Relaxed structures from a DFT study of Zr(NMe2)4 adsorbed on W(110), with half a layer of O in threefold hollows (2×1)

They can include metastable forms and reference structures, such as a clean host or a free molecule. Learned potentials proposed many of the starting structures, and made any amorphous part.

A slab (C8H24N4O8W64Zr), relaxed in r2SCAN+rVV10 with the first 32 atoms held:
109
Lattice="10.9511 0 0 -3.6504 10.3248 0 0 0 32" pbc="T T F"
W 0.913 1.291 5
W 3.65 1.291 5
W 6.388 1.291 5
W 9.126 1.291 5
W 0 3.872 5
W 2.738 3.872 5
W 5.476 3.872 5
W 8.213 3.872 5
W -0.913 6.453 5
W 1.825 6.453 5
W 4.563 6.453 5
W 7.301 6.453 5
W -1.825 9.034 5
W 0.913 9.034 5
W 3.65 9.034 5
W 6.388 9.034 5
W 0 0 7.235
W 2.738 0 7.235
W 5.476 0 7.235
W 8.213 0 7.235
W -0.913 2.581 7.235
W 1.825 2.581 7.235
W 4.563 2.581 7.235
W 7.301 2.581 7.235
W -1.825 5.162 7.235
W 0.913 5.162 7.235
W 3.65 5.162 7.235
W 6.388 5.162 7.235
W -2.738 7.744 7.235
W 0 7.744 7.235
W 2.738 7.744 7.235
W 5.476 7.744 7.235
W 8.197 3.893 9.44
W 1.805 6.46 9.449
W 7.278 6.466 9.45
W 0.913 1.3 9.5
W 3.659 1.29 9.476
W 6.393 1.293 9.52
W 9.122 1.297 9.47
W -0.006 3.885 9.485
W 2.726 3.885 9.453
W 5.466 3.881 9.496
W -0.924 6.463 9.489
W 4.549 6.461 9.493
W -1.848 9.056 9.499
W 0.903 9.052 9.477
W 3.628 9.057 9.511
W 6.364 9.05 9.463
W 4.475 2.654 11.643
W 9.954 2.709 11.617
W 2.603 7.807 11.634
W 8.077 7.813 11.638
W 8.265 0.017 11.737
W 1.847 2.542 11.696
W 7.319 2.582 11.681
W 0.935 5.14 11.701
W 6.401 5.144 11.705
W 3.551 5.239 11.657
W 9.026 5.247 11.66
W -0.014 7.704 11.698
W 5.449 7.713 11.693
W -0.932 10.28 11.694
W 10.819 0.046 11.766
W 5.314 0.004 11.891
O 0.472 3.503 12.842
O -1.44 8.616 12.847
O 1.403 0.906 12.901
O 5.931 3.498 12.854
O -0.495 6.053 12.859
O 4.993 6.063 12.861
O 4.044 8.629 12.937
O 6.968 1.008 12.987
N 9.646 0.146 13.778
H 9.392 2.252 13.982
N 1.44 10.089 14.167
H 6.323 8.413 14.289
H 5.059 1.888 14.41
H 0.997 8.018 14.38
H 3.465 1.103 14.466
C 9.927 1.424 14.469
H 0.044 1.649 14.47
H 2.825 6.917 14.52
C 6.613 9.412 14.618
H -3.244 9.481 14.596
C 4.52 1.004 14.749
H -0.362 9.09 14.705
Zr 3.654 9.979 14.716
C 0.718 8.979 14.816
H 7.406 2.732 14.9
H 4.145 6.223 15.45
H 9.577 1.388 15.507
C 3.307 6.931 15.5
H 6.308 9.542 15.667
H 4.578 0.97 15.844
N 3.764 8.262 15.852
H 0.955 8.955 15.888
C 7.249 2.51 15.956
N 7.176 1.079 16.203
H 2.581 6.552 16.235
H 6.313 3.003 16.253
H 8.063 2.978 16.529
H 5.394 7.52 16.967
C 4.537 8.202 17.079
H 4.928 9.182 17.361
C 6.808 0.843 17.588
H 5.899 1.406 17.844
H 2.955 10.114 17.771
H 3.933 7.832 17.921
H 7.595 1.173 18.283

A slab (C8H24N4O8W64Zr), relaxed in r2SCAN+rVV10 with the first 32 atoms held:
109
Lattice="10.9511 0 0 -3.6504 10.3248 0 0 0 32" pbc="T T F"
W 0.913 1.291 5
W 3.65 1.291 5
W 6.388 1.291 5
W 9.126 1.291 5
W 0 3.872 5
W 2.738 3.872 5
W 5.476 3.872 5
W 8.213 3.872 5
W -0.913 6.453 5
W 1.825 6.453 5
W 4.563 6.453 5
W 7.301 6.453 5
W -1.825 9.034 5
W 0.913 9.034 5
W 3.65 9.034 5
W 6.388 9.034 5
W 0 0 7.235
W 2.738 0 7.235
W 5.476 0 7.235
W 8.213 0 7.235
W -0.913 2.581 7.235
W 1.825 2.581 7.235
W 4.563 2.581 7.235
W 7.301 2.581 7.235
W -1.825 5.162 7.235
W 0.913 5.162 7.235
W 3.65 5.162 7.235
W 6.388 5.162 7.235
W -2.738 7.744 7.235
W 0 7.744 7.235
W 2.738 7.744 7.235
W 5.476 7.744 7.235
W 9.104 1.299 9.446
W 6.371 9.047 9.448
W 0.902 9.051 9.45
W 0.902 1.298 9.486
W 3.634 1.304 9.45
W 6.375 1.301 9.497
W -0.019 3.891 9.488
W 2.731 3.889 9.473
W 5.45 3.89 9.521
W 8.183 3.886 9.463
W 4.568 6.45 9.53
W -0.91 6.466 9.493
W 1.833 6.455 9.473
W 7.292 6.454 9.478
W -1.829 9.05 9.481
W 3.642 9.042 9.497
W 9.904 2.646 11.624
W 2.643 7.831 11.642
W 8.122 7.866 11.623
W 5.38 0.084 11.652
W 10.857 0.08 11.655
W 1.817 2.546 11.691
W 7.279 2.543 11.704
W 4.436 2.684 11.663
W 0.889 5.122 11.679
W 9.031 5.207 11.739
W 0.02 7.707 11.687
W 5.476 7.713 11.703
W -0.885 10.303 11.69
W 4.582 10.301 11.706
W 6.45 5.164 11.792
W 3.497 5.195 11.868
O 0.378 3.439 12.823
O -1.336 8.675 12.838
O 1.345 0.893 12.854
O 6.816 0.89 12.862
O -0.407 6.075 12.904
O 4.114 8.668 12.853
O 5.906 3.437 13.022
O 5.125 6.109 13.035
N 7.867 5.352 13.556
H 7.5 7.461 13.656
H 8.279 3.317 14.047
H 3.827 1.829 14.087
H 1.904 6.997 14.14
N 3.024 5.188 14.241
C 7.915 6.633 14.269
H 2.083 3.304 14.533
C 8.213 4.294 14.526
H 3.618 7.22 14.535
H -2.016 6.888 14.566
Zr 5.098 4.531 14.713
H 0.998 4.69 14.659
C 2.758 6.571 14.689
C 2.007 4.333 14.876
H 9.188 4.512 14.979
H 4.829 0.763 15.079
C 4.138 1.618 15.117
H 7.248 6.642 15.132
H 7.49 4.211 15.355
H 3.233 1.303 15.658
N 4.754 2.775 15.733
H 2.483 6.593 15.749
H 2.135 4.34 15.967
N 5.747 5.467 16.45
H 3.653 5.271 16.726
H 7.831 5.59 16.814
H 5.745 1.546 17.125
C 5.112 2.445 17.1
C 4.533 5.688 17.224
C 6.878 5.789 17.297
H 4.342 6.755 17.4
H 5.661 3.258 17.571
H 6.867 6.849 17.589
H 4.221 2.224 17.706
H 4.592 5.185 18.199
H 6.845 5.202 18.227

A slab (C8H24N4O8W64Zr), relaxed in rev-vdW-DF2 with the first 32 atoms held:
109
Lattice="10.9873 0 0 -3.6624 10.3589 0 0 0 32.1056" pbc="T T F"
W 0.916 1.295 5.017
W 3.662 1.295 5.017
W 6.409 1.295 5.017
W 9.156 1.295 5.017
W 0 3.885 5.017
W 2.747 3.885 5.017
W 5.494 3.885 5.017
W 8.24 3.885 5.017
W -0.916 6.474 5.017
W 1.831 6.474 5.017
W 4.578 6.474 5.017
W 7.325 6.474 5.017
W -1.831 9.064 5.017
W 0.916 9.064 5.017
W 3.662 9.064 5.017
W 6.409 9.064 5.017
W 0 0 7.259
W 2.747 0 7.259
W 5.494 0 7.259
W 8.24 0 7.259
W -0.916 2.59 7.259
W 1.831 2.59 7.259
W 4.578 2.59 7.259
W 7.325 2.59 7.259
W -1.831 5.179 7.259
W 0.916 5.179 7.259
W 3.662 5.179 7.259
W 6.409 5.179 7.259
W -2.747 7.77 7.259
W 0 7.77 7.259
W 2.747 7.77 7.259
W 5.494 7.77 7.259
W 0.915 1.304 9.527
W 3.672 1.295 9.505
W 9.152 1.302 9.499
W -0.006 3.898 9.513
W 2.734 3.9 9.481
W 5.483 3.893 9.525
W 8.224 3.907 9.468
W -0.928 6.485 9.518
W 1.81 6.483 9.477
W 4.563 6.482 9.522
W 7.301 6.488 9.478
W -1.856 9.086 9.527
W 0.906 9.084 9.506
W 3.641 9.088 9.541
W 6.384 9.081 9.492
W 6.413 1.294 9.55
W 1.849 2.554 11.727
W 7.34 2.593 11.713
W 4.489 2.666 11.679
W 9.985 2.725 11.651
W 0.933 5.16 11.734
W 6.417 5.165 11.738
W 3.558 5.262 11.694
W 9.051 5.272 11.698
W -0.021 7.732 11.731
W 5.46 7.743 11.729
W 2.605 7.836 11.673
W 8.097 7.845 11.675
W -0.941 10.315 11.726
W 8.278 0.017 11.77
W 10.848 0.054 11.806
W 5.322 0.002 11.938
O 1.411 0.915 12.942
O 0.474 3.516 12.887
O 5.952 3.514 12.897
O -0.495 6.075 12.905
O 5.012 6.085 12.906
O -1.445 8.646 12.892
O 6.987 1.019 13.031
O 4.057 8.66 12.983
N 9.7 0.143 13.836
H 9.44 2.256 14.049
N 1.442 10.113 14.223
H 6.376 8.431 14.325
H 1.045 8.022 14.418
H 3.442 1.064 14.523
C 9.981 1.422 14.536
H 0.07 1.652 14.532
H 5.032 1.887 14.47
H 2.878 6.942 14.593
H -3.218 9.508 14.637
H -0.351 9.067 14.748
C 6.667 9.435 14.666
C 4.507 0.985 14.809
Zr 3.669 10.024 14.763
H 7.44 2.768 14.919
C 0.74 8.98 14.863
H 4.228 6.269 15.522
H 9.635 1.376 15.583
C 3.371 6.968 15.576
H 6.367 9.554 15.726
H 4.562 0.948 15.912
N 3.809 8.312 15.922
H 0.973 8.955 15.945
C 7.279 2.55 15.983
N 7.196 1.116 16.236
H 6.339 3.055 16.279
H 2.653 6.575 16.324
H 8.101 3.018 16.561
H 5.44 7.584 17.063
C 4.575 8.271 17.16
H 4.965 9.262 17.434
C 6.832 0.886 17.628
H 2.962 10.184 17.82
H 5.92 1.458 17.889
H 3.961 7.907 18.009
H 7.629 1.219 18.324

A slab (C8H24N4O8W64Zr), relaxed in vdW-DF2 with the first 32 atoms held:
109
Lattice="11.2424 0 0 -3.7475 10.5994 0 0 0 32.8512" pbc="T T F"
W 0.937 1.325 5.133
W 3.747 1.325 5.133
W 6.558 1.325 5.133
W 9.369 1.325 5.133
W 0 3.975 5.133
W 2.811 3.975 5.133
W 5.622 3.975 5.133
W 8.431 3.975 5.133
W -0.937 6.625 5.133
W 1.873 6.625 5.133
W 4.684 6.625 5.133
W 7.495 6.625 5.133
W -1.874 9.274 5.133
W 0.937 9.274 5.133
W 3.747 9.274 5.133
W 6.558 9.274 5.133
W 0 0 7.427
W 2.811 0 7.427
W 5.622 0 7.427
W 8.431 0 7.427
W -0.937 2.65 7.427
W 1.873 2.65 7.427
W 4.684 2.65 7.427
W 7.495 2.65 7.427
W -1.874 5.299 7.427
W 0.937 5.299 7.427
W 3.747 5.299 7.427
W 6.558 5.299 7.427
W -2.811 7.95 7.427
W 0 7.95 7.427
W 2.811 7.95 7.427
W 5.622 7.95 7.427
W 3.764 1.323 9.733
W 9.379 1.338 9.705
W -0.004 3.989 9.742
W 2.797 3.992 9.702
W 8.413 4.001 9.689
W -0.951 6.634 9.742
W 1.853 6.631 9.703
W 4.669 6.631 9.749
W 7.468 6.639 9.705
W 0.925 9.296 9.729
W 3.725 9.293 9.742
W 6.541 9.291 9.715
W 0.939 1.33 9.76
W 6.559 1.333 9.764
W 5.614 3.985 9.753
W -1.899 9.299 9.756
W 10.214 2.775 11.918
W 2.653 8.023 11.938
W 4.666 10.579 11.927
W 1.918 2.606 12.005
W 7.537 2.643 11.983
W 4.594 2.728 11.952
W 0.975 5.266 12.019
W 6.581 5.277 12.021
W 3.634 5.383 11.973
W 9.25 5.394 11.97
W -0.008 7.899 12.002
W 5.601 7.928 12.018
W 8.262 8.041 11.955
W -0.945 10.544 12.008
W 11.04 0.051 12.18
W 1.677 10.579 12.29
O 1.473 0.945 13.221
O 0.473 3.575 13.163
O 6.098 3.578 13.179
O -0.514 6.202 13.179
O 5.118 6.217 13.189
O -1.468 8.832 13.177
O 7.272 1.033 13.327
O 4.185 8.906 13.28
N 10.152 0.088 14.536
N 1.618 10.293 14.579
H 10.008 2.217 14.759
H 1.33 8.177 14.792
H 5.198 1.824 14.885
H 6.872 8.62 14.907
H 3.657 0.942 14.988
H 0.373 1.571 15.099
H 3.302 7.183 15.068
H -0.129 9.129 15.082
H -2.985 9.717 15.081
Zr 4.012 10.321 15.139
C 4.727 0.903 15.223
C 10.546 1.378 15.202
H 7.894 2.839 15.221
C 0.955 9.108 15.217
C 7.18 9.609 15.248
H 4.648 6.578 16.027
C 3.774 7.243 16.046
H 4.828 0.844 16.312
H 10.3 1.343 16.27
C 7.637 2.673 16.266
H 1.167 9.102 16.294
H 7.011 9.671 16.33
N 4.17 8.628 16.362
H 6.678 3.177 16.452
N 7.543 1.231 16.577
H 3.067 6.857 16.795
H 8.4 3.162 16.888
H 5.711 7.969 17.67
C 4.854 8.656 17.671
H 5.227 9.653 17.907
C 7.104 1.061 17.975
H 6.891 0.017 18.198
H 6.187 1.638 18.163
H 4.179 8.342 18.481
H 7.866 1.421 18.682
